Relaxed structures: Pm-3m Ni3Si(111) on R-3m RbDyS2(0001)

3 cells of Ni3Si(111) on 4 of RbDyS2(0001), with [11-2] along [1-210]; the film is strained by −4.6% and −4.6% in the plane and +3.0% along its normal. The learned potential PET-MAD placed the film on the substrate, for up to three pairs of terminations. DFT then relaxed up to 6 Å on each side of the interface, with the rest of the substrate held and the rest of the film rigid, and the same atoms of each slab alone.

The interface (12 Dy, 54 Ni, 12 Rb, 24 S and 18 Si atoms), relaxed in r2SCAN+rVV10:
120
Lattice="-8.0826 0 0 4.0413 -6.9997 0 0 0 50.4" pbc="T T F"
Rb -2.047 -3.515 7.27
Rb -4.067 -0.015 7.27
S -4.039 -4.662 9.344
S -0.011 -4.671 9.319
S -6.06 -1.163 9.344
S -2.032 -1.171 9.319
Dy -2.044 -5.844 10.822
Dy 2.032 -5.827 10.781
Dy -4.064 -2.344 10.822
Dy 0.011 -2.327 10.781
S 0.011 -6.99 12.289
S -2.01 -3.49 12.289
S 2.004 -3.507 12.288
S -0.017 -0.007 12.288
Rb -4.041 -4.667 14.599
Rb 0 -4.667 14.599
Rb -6.062 -1.167 14.599
Rb -2.021 -1.167 14.599
S -2.021 -5.833 16.932
S 2.021 -5.833 16.932
S -4.041 -2.333 16.932
S 0 -2.333 16.932
Dy -2.021 -3.5 18.403
Dy 2.021 -3.5 18.403
Dy -4.041 0 18.403
Dy 0 0 18.403
S -4.041 -4.667 19.875
S 0 -4.667 19.875
S -6.062 -1.167 19.875
S -2.021 -1.167 19.875
Rb -2.021 -5.833 22.208
Rb 2.021 -5.833 22.208
Rb -4.041 -2.333 22.208
Rb 0 -2.333 22.208
S -4.032 -6.989 24.514
S -6.052 -3.489 24.514
S -2.034 -3.504 24.511
S -4.053 -0.004 24.509
Dy -4.064 -4.67 26.036
Dy 0.007 -4.655 25.99
Dy -6.082 -1.169 26.031
Dy -2.013 -1.155 25.991
S -2.019 -5.817 27.446
S 1.998 -5.839 27.43
S -4.037 -2.321 27.448
S -0.016 -2.335 27.422
Rb -0.027 -6.993 29.634
Rb -2.005 -3.471 29.634
Si -0.012 -0.036 32.831
Ni -2.037 -5.866 32.922
Ni 2.005 -5.879 32.916
Ni -4.046 -4.706 32.926
Si -0.013 -4.701 32.884
Ni 2.005 -3.533 32.925
Si -4.052 -2.368 32.882
Ni -0.007 -2.372 32.931
Ni -6.078 -1.211 32.92
Ni -2.036 -1.199 32.924
Ni -2.039 -3.547 32.953
Ni -4.045 -0.038 32.959
Si -2.714 -4.706 34.946
Si 1.331 -2.371 34.937
Si -2.709 -0.036 34.947
Ni -0.695 -5.865 34.987
Ni 3.349 -5.868 34.975
Ni 1.332 -4.705 34.976
Ni -4.731 -3.535 34.975
Ni -0.691 -3.53 34.995
Ni -2.71 -2.365 34.989
Ni -4.738 -1.201 34.994
Ni -0.689 -1.199 34.972
Ni -6.753 -0.037 34.972
Ni -3.383 -5.874 37.025
Ni 0.659 -5.876 37.028
Ni -1.366 -4.706 37.035
Si 2.678 -4.708 37.032
Ni -3.384 -3.544 37.029
Ni 0.66 -3.54 37.03
Ni -5.408 -2.375 37.031
Si -1.363 -2.372 37.037
Ni -3.384 -1.206 37.033
Ni 0.659 -1.211 37.024
Si -5.406 -0.04 37.036
Ni -1.365 -0.041 37.027
Ni -2.038 -5.871 39.089
Ni 2.002 -5.874 39.09
Ni -4.057 -4.708 39.09
Si -0.017 -4.706 39.088
Ni -2.04 -3.541 39.09
Ni 2.003 -3.538 39.089
Si -4.058 -2.373 39.088
Ni -0.016 -2.375 39.09
Ni -6.081 -1.207 39.09
Ni -2.038 -1.205 39.089
Ni -4.057 -0.041 39.09
Si -0.017 -0.04 39.088
Ni -0.692 -5.873 41.12
Ni 3.347 -5.87 41.121
Ni 1.329 -4.703 41.117
Ni -4.733 -3.54 41.12
Ni -0.694 -3.537 41.121
Ni -2.712 -2.37 41.117
Ni -4.735 -1.204 41.121
Ni -0.692 -1.207 41.12
Ni -6.753 -0.037 41.117
Si -2.711 -4.704 41.169
Si 1.331 -2.371 41.169
Si -2.711 -0.038 41.169
Ni -3.379 -5.864 43.163
Ni 0.663 -5.875 43.161
Ni -1.367 -4.704 43.166
Si 2.68 -4.702 43.184
Ni -3.379 -3.542 43.161
Ni 0.662 -3.531 43.163
Ni -5.408 -2.371 43.166
Si -1.361 -2.368 43.184
Ni -3.379 -1.197 43.163
Ni 0.663 -1.208 43.161
Si -5.403 -0.035 43.184
Ni -1.367 -0.038 43.166

The strained slab of Pm-3m Ni3Si(111) alone (54 Ni and 18 Si atoms), relaxed in r2SCAN+rVV10:
72
Lattice="-8.0826 0 0 4.0413 -6.9997 0 0 0 24" pbc="T T F"
Si -0.013 -4.691 6.788
Si -4.054 -2.358 6.788
Si -0.013 -0.024 6.788
Ni -2.038 -5.856 6.868
Ni 2.002 -5.868 6.859
Ni -4.05 -4.694 6.867
Ni -2.039 -3.535 6.859
Ni 2.003 -3.523 6.868
Ni -0.009 -2.361 6.867
Ni -6.081 -1.202 6.859
Ni -2.038 -1.19 6.868
Ni -4.05 -0.027 6.867
Ni -0.688 -5.861 8.912
Ni 3.35 -5.862 8.913
Si -2.711 -4.698 8.874
Ni 1.333 -4.699 8.913
Ni -4.729 -3.528 8.912
Ni -0.691 -3.529 8.913
Ni -2.708 -2.365 8.913
Si 1.331 -2.365 8.874
Ni -4.733 -1.196 8.913
Ni -0.688 -1.195 8.912
Ni -6.749 -0.032 8.913
Si -2.711 -0.032 8.874
Ni -3.384 -5.865 10.958
Ni 0.658 -5.869 10.961
Ni -1.367 -4.699 10.96
Si 2.677 -4.699 10.967
Ni -3.384 -3.535 10.961
Ni 0.657 -3.532 10.958
Ni -5.408 -2.365 10.96
Si -1.364 -2.366 10.967
Ni -3.384 -1.198 10.958
Ni 0.658 -1.202 10.961
Si -5.405 -0.032 10.967
Ni -1.367 -0.032 10.96
Ni -2.038 -5.865 13.02
Ni 2.002 -5.868 13.021
Ni -4.057 -4.702 13.021
Si -0.016 -4.7 13.019
Ni -2.039 -3.534 13.021
Ni 2.004 -3.532 13.02
Si -4.058 -2.367 13.019
Ni -0.016 -2.369 13.021
Ni -6.08 -1.201 13.021
Ni -2.038 -1.198 13.02
Ni -4.057 -0.035 13.021
Si -0.016 -0.034 13.019
Ni 1.33 -4.697 15.048
Ni -2.711 -2.364 15.048
Ni -6.753 -0.031 15.048
Ni -0.691 -5.867 15.051
Ni 3.348 -5.864 15.052
Si -2.71 -4.698 15.1
Ni -4.733 -3.534 15.051
Ni -0.694 -3.531 15.052
Si 1.331 -2.365 15.1
Ni -4.735 -1.198 15.052
Ni -0.691 -1.201 15.051
Si -2.71 -0.032 15.1
Ni -3.379 -5.858 17.095
Ni 0.663 -5.869 17.093
Ni -1.366 -4.698 17.097
Si 2.68 -4.696 17.115
Ni -3.378 -3.536 17.093
Ni 0.663 -3.525 17.095
Ni -5.408 -2.365 17.097
Si -1.361 -2.362 17.115
Ni -3.379 -1.191 17.095
Ni 0.663 -1.202 17.093
Si -5.402 -0.029 17.115
Ni -1.366 -0.032 17.097
